Relaxed structures: I4/mcm TiSb2(101) on R-3m AgInO2(01-12)

3 cells of TiSb2(101) on 4 of AgInO2(01-12), with [010] along [2-1-10]; the film is strained by −0.7% and −1.9% in the plane and +1.2% along its normal. The learned potential PET-MAD placed the film on the substrate, for up to three pairs of terminations. DFT then relaxed up to 6 Å on each side of the interface, with the rest of the substrate held and the rest of the film rigid, and the same atoms of each slab alone.

The interface (36 Ag, 36 In, 72 O, 36 Sb and 18 Ti atoms), relaxed in r2SCAN+rVV10:
198
Lattice="-6.5509 0 0 -3.2755 -13.1633 0 0 0 50.4" pbc="T T F"
O -6.552 -11.112 6.954
O -3.276 -11.112 6.954
O -6.552 -4.53 6.954
O -3.276 -4.53 6.954
Ag -6.55 -13.082 7.646
Ag -3.275 -13.082 7.646
In -8.189 -9.994 7.592
In -4.914 -9.994 7.592
Ag -6.55 -6.5 7.646
Ag -3.275 -6.5 7.646
In -4.914 -3.412 7.592
In -1.638 -3.412 7.592
O -6.551 -8.569 8.055
O -3.276 -8.569 8.055
O -6.551 -1.988 8.055
O -3.276 -1.988 8.055
O -8.188 -10.283 9.724
O -4.913 -10.283 9.724
O -4.913 -3.701 9.724
O -1.638 -3.701 9.724
In -6.551 -8.967 10.227
In -3.275 -8.967 10.227
In -6.551 -2.385 10.227
In -3.275 -2.385 10.227
Ag -8.186 -12.27 10.311
Ag -4.911 -12.27 10.311
Ag -4.911 -5.688 10.311
Ag -1.635 -5.688 10.311
O -8.188 -7.69 10.842
O -4.913 -7.69 10.842
O -4.913 -1.108 10.842
O -1.637 -1.108 10.842
O -6.551 -9.485 12.355
O -3.276 -9.485 12.355
O -6.551 -2.903 12.355
O -3.276 -2.903 12.355
Ag -6.551 -11.472 12.951
Ag -3.275 -11.472 12.951
In -8.189 -8.181 12.951
In -4.913 -8.181 12.951
Ag -6.551 -4.89 12.951
Ag -3.276 -4.89 12.951
In -4.913 -1.599 12.951
In -1.638 -1.599 12.951
O -6.551 -6.877 13.547
O -3.276 -6.877 13.547
O -6.551 -0.296 13.547
O -3.275 -0.296 13.547
O -8.189 -8.67 15.072
O -4.913 -8.67 15.072
O -4.913 -2.088 15.072
O -1.638 -2.088 15.072
Ag -8.189 -10.657 15.668
Ag -4.913 -10.657 15.668
In -6.551 -7.366 15.668
In -3.276 -7.366 15.668
Ag -4.913 -4.075 15.668
Ag -1.638 -4.075 15.668
In -6.551 -0.784 15.668
In -3.276 -0.784 15.668
O -8.189 -12.644 16.264
O -4.913 -12.644 16.264
O -4.913 -6.062 16.264
O -1.638 -6.062 16.264
O -6.551 -7.855 17.789
O -3.275 -7.855 17.789
O -6.551 -1.273 17.789
O -3.275 -1.273 17.789
In -8.189 -13.133 18.385
In -4.913 -13.133 18.385
Ag -6.551 -9.842 18.385
Ag -3.276 -9.842 18.385
In -4.913 -6.551 18.385
In -1.638 -6.551 18.385
Ag -6.551 -3.26 18.385
Ag -3.275 -3.26 18.385
O -6.551 -11.829 18.981
O -3.276 -11.829 18.981
O -6.551 -5.247 18.981
O -3.276 -5.247 18.981
O -8.189 -7.04 20.506
O -4.913 -7.04 20.506
O -4.913 -0.458 20.506
O -1.638 -0.458 20.506
In -6.551 -12.318 21.102
In -3.276 -12.318 21.102
Ag -8.189 -9.027 21.102
Ag -4.913 -9.027 21.102
In -6.551 -5.736 21.102
In -3.276 -5.736 21.102
Ag -4.913 -2.445 21.102
Ag -1.638 -2.445 21.102
O -8.189 -11.014 21.698
O -4.913 -11.014 21.698
O -4.913 -4.432 21.698
O -1.638 -4.432 21.698
O -6.551 -12.806 23.223
O -3.275 -12.806 23.223
O -6.551 -6.225 23.223
O -3.276 -6.225 23.223
In -8.189 -11.503 23.819
In -4.913 -11.503 23.819
Ag -6.551 -8.212 23.819
Ag -3.276 -8.212 23.819
In -4.913 -4.921 23.819
In -1.638 -4.921 23.819
Ag -6.551 -1.63 23.819
Ag -3.276 -1.63 23.819
O -6.551 -10.199 24.415
O -3.276 -10.199 24.415
O -6.551 -3.617 24.415
O -3.275 -3.617 24.415
O -4.926 -12.017 25.942
O -4.884 -5.422 25.921
O -1.622 -5.416 25.917
O -8.202 -12.025 25.953
In -6.559 -10.714 26.536
In -3.297 -10.724 26.543
Ag -8.178 -7.431 26.472
Ag -4.911 -7.432 26.502
In -6.515 -4.107 26.502
In -3.252 -4.086 26.494
Ag -4.928 -0.846 26.621
Ag -1.607 -0.831 26.588
O -8.22 -9.421 27.139
O -4.915 -9.413 27.187
O -1.595 -2.82 27.191
O -4.879 -2.84 27.257
O -6.53 -4.763 28.528
O -3.205 -4.737 28.539
O -6.567 -11.304 28.656
O -3.328 -11.209 28.709
Ag -3.194 -6.784 28.898
Ag -6.596 -6.79 29.015
Ag -3.331 -0.223 29.076
In -8.185 -9.96 29.229
In -1.586 -3.54 29.234
In -4.959 -9.947 29.309
In -4.82 -3.6 29.333
Ag -6.569 -0.183 29.385
O -6.598 -8.709 29.735
O -3.169 -2.253 29.969
O -3.219 -8.519 30.076
O -6.446 -2.433 30.053
Sb -5.404 -5.769 31.517
Sb -2.132 -1.322 31.662
Ti -3.339 -7.74 31.784
Ti -6.516 -3.146 31.889
Sb -8.87 -10.736 31.951
Ti -6.486 -12.076 32.179
Sb -2.1 -4.997 32.223
Sb -5.481 -9.461 32.43
Sb -5.35 -0.63 32.494
Sb -7.51 -7.75 33.515
Sb -4.154 -3.41 33.603
Sb -4.17 -12.219 33.835
Ti -6.45 -5.132 34.197
Ti -3.199 -9.493 34.27
Ti -3.202 -0.766 34.326
Sb -4.247 -6.838 34.601
Sb -0.947 -2.501 34.647
Sb -7.463 -11.234 34.753
Sb -5.47 -9.671 36.028
Sb -2.231 -5.341 35.974
Sb -5.502 -0.981 36.041
Ti -3.221 -11.42 36.444
Ti -6.528 -7.034 36.406
Ti -3.229 -2.673 36.427
Sb -5.505 -13.123 36.864
Sb -2.229 -8.735 36.864
Sb -5.505 -4.347 36.864
Sb -7.49 -11.578 38.198
Sb -4.214 -7.19 38.198
Sb -0.939 -2.802 38.198
Ti -6.478 -8.905 38.647
Ti -3.203 -4.517 38.647
Ti -6.478 -0.129 38.647
Sb -4.212 -10.618 39.073
Sb -7.487 -6.23 39.073
Sb -4.212 -1.843 39.073
Sb -8.745 -9.083 40.383
Sb -5.469 -4.695 40.383
Sb -2.194 -0.307 40.383
Ti -6.522 -10.835 40.796
Ti -3.247 -6.447 40.796
Ti -6.522 -2.059 40.796
Sb -8.835 -12.551 41.425
Sb -5.559 -8.163 41.425
Sb -2.284 -3.776 41.425
Sb -4.305 -10.817 42.777
Sb -7.58 -6.429 42.777
Sb -4.305 -2.041 42.777
Ti -6.388 -12.611 42.932
Ti -3.112 -8.223 42.932
Ti -6.388 -3.835 42.932
Sb -7.607 -10.201 43.459
Sb -4.331 -5.813 43.459
Sb -1.056 -1.425 43.459

The strained slab of I4/mcm TiSb2(101) alone (36 Sb and 18 Ti atoms), relaxed in r2SCAN+rVV10:
54
Lattice="-6.5509 0 0 -3.2755 -13.1633 0 0 0 25.6" pbc="T T F"
Sb -8.673 -10.184 6.837
Sb -5.398 -5.797 6.838
Sb -2.122 -1.408 6.837
Ti -6.58 -12.173 7.401
Ti -3.305 -7.786 7.401
Ti -6.58 -3.398 7.401
Sb -5.363 -9.581 7.615
Sb -2.088 -5.194 7.614
Sb -5.363 -0.806 7.615
Sb -4.131 -12.237 8.861
Sb -7.407 -7.849 8.861
Sb -4.131 -3.462 8.862
Ti -3.133 -9.574 9.552
Ti -6.408 -5.186 9.552
Ti -3.133 -0.798 9.552
Sb -7.471 -11.322 9.962
Sb -4.195 -6.934 9.962
Sb -0.92 -2.546 9.962
Sb -5.453 -9.785 11.284
Sb -2.178 -5.397 11.284
Sb -5.453 -1.01 11.284
Ti -3.2 -11.505 11.71
Ti -6.476 -7.117 11.71
Ti -3.2 -2.729 11.71
Sb -2.191 -8.806 12.146
Sb -5.466 -4.418 12.146
Sb -2.191 -0.031 12.146
Sb -7.451 -11.649 13.48
Sb -4.176 -7.261 13.48
Sb -0.9 -2.874 13.48
Ti -6.439 -8.976 13.93
Ti -3.164 -4.588 13.93
Ti -6.439 -0.2 13.93
Sb -4.173 -10.689 14.355
Sb -7.449 -6.302 14.355
Sb -4.173 -1.914 14.355
Sb -8.706 -9.154 15.666
Sb -5.43 -4.766 15.666
Sb -2.155 -0.379 15.666
Ti -6.484 -10.906 16.078
Ti -3.208 -6.518 16.078
Ti -6.484 -2.131 16.078
Sb -8.796 -12.623 16.708
Sb -5.521 -8.235 16.708
Sb -2.245 -3.847 16.708
Sb -4.266 -10.888 18.059
Sb -7.542 -6.5 18.059
Sb -4.266 -2.113 18.059
Ti -6.349 -12.682 18.214
Ti -3.073 -8.294 18.214
Ti -6.349 -3.906 18.214
Sb -7.568 -10.272 18.741
Sb -4.292 -5.884 18.741
Sb -1.017 -1.496 18.741
